Relaxed crystal structures

Sr2CuInO3S (P4/nmm), relaxed in HSE06:
{"group": "P4/nmm", "origin": 2, "cell": {"a": 4.091, "c": 15.553}, "sites": [["Sr", "2c", 0.25, 0.25, 0.1782], ["Sr", "2c", 0.25, 0.25, 0.4139], ["Cu", "2a", 0.75, 0.25, 0], ["In", "2c", 0.25, 0.25, 0.6989], ["O", "2c", 0.25, 0.25, 0.5649], ["O", "4f", 0.75, 0.25, 0.2771], ["S", "2c", 0.25, 0.25, 0.914]]}

SrHgOS (P63mc), relaxed in HSE06:
{"group": "P6_3mc", "cell": {"a": 4.052, "c": 12.348}, "sites": [["Hg", "2a", 0, 0, 0], ["S", "2b", "2/3", "1/3", 0.0908], ["Sr", "2b", "1/3", "2/3", 0.2674], ["O", "2a", 0, 0, 0.3254]]}

Hg3Re2O8S2 (R-3m), relaxed in HSE06:
{"group": "R-3m", "cell": {"a": 7.333, "c": 22.077}, "sites": [["Hg", "9d", 0.5, 0, 0.5], ["Re", "6c", 0, 0, 0.4066], ["O", "6c", 0, 0, 0.3298], ["O", "18h", 0.128, 0.872, 0.4333], ["S", "6c", 0, 0, 0.117]]}

Hg3Re2O8S2 (C2/c), relaxed in HSE06:
{"group": "C2/c", "cell": {"a": 13.557, "b": 7.529, "c": 12.533, "beta": 105.27}, "sites": [["Hg", "4c", 0.25, 0.25, 0], ["Hg", "8f", 0.2434, -0.0028, 0.751], ["Re", "8f", 0.0944, 0.2436, 0.4545], ["O", "8f", 0.0301, 0.3034, 0.0653], ["O", "8f", 0.1198, 0.055, 0.5351], ["O", "8f", 0.1196, 0.2077, 0.3282], ["O", "8f", 0.1723, 0.4126, 0.5228], ["S", "8f", 0.1683, 0.2565, 0.8071]]}

Hg3Re2O8S2 (I213), relaxed in HSE06:
{"group": "I2_13", "cell": {"a": 10.882}, "sites": [["Hg", "12b", 0.2221, 0, 0.25], ["S", "8a", 0.2184, 0.2184, 0.2184], ["Re", "8a", -0.0392, -0.0392, -0.0392], ["O", "8a", 0.0534, 0.0534, 0.0534], ["O", "24c", 0.05, -0.0985, -0.1543]]}

Hg2SO4 (P2/c), relaxed in HSE06:
{"group": "P2/c", "cell": {"a": 6.274, "b": 4.621, "c": 8.566, "beta": 92.84}, "sites": [["Hg", "4g", 0.1898, 0.0738, 0.9727], ["S", "2f", 0.5, 0.4242, 0.75], ["O", "4g", 0.4905, 0.2287, 0.8909], ["O", "4g", 0.6954, 0.592, 0.7661]]}

Hg3Re2O8S2 (Cmce), relaxed in HSE06:
{"group": "Cmce", "cell": {"a": 7.325, "b": 12.634, "c": 15.326}, "sites": [["Hg", "4b", 0.5, 0, 0], ["Hg", "8c", 0.25, 0.25, 0], ["S", "8f", 0, 0.333, 0.072], ["Re", "8f", 0, 0.0013, 0.1364], ["O", "8f", 0, 0.0038, 0.2471], ["O", "8f", 0, -0.1284, 0.1001], ["O", "16g", 0.1914, 0.0652, 0.0968]]}

La2HgO2S2 (P42/nmc), relaxed in HSE06:
{"group": "P4_2/nmc", "origin": 2, "cell": {"a": 4.01, "c": 18.029}, "sites": [["Hg", "2a", 0.75, 0.25, 0.75], ["La", "4d", 0.25, 0.25, 0.0689], ["O", "4c", 0.75, 0.25, -0.0014], ["S", "4d", 0.25, 0.25, 0.3409]]}
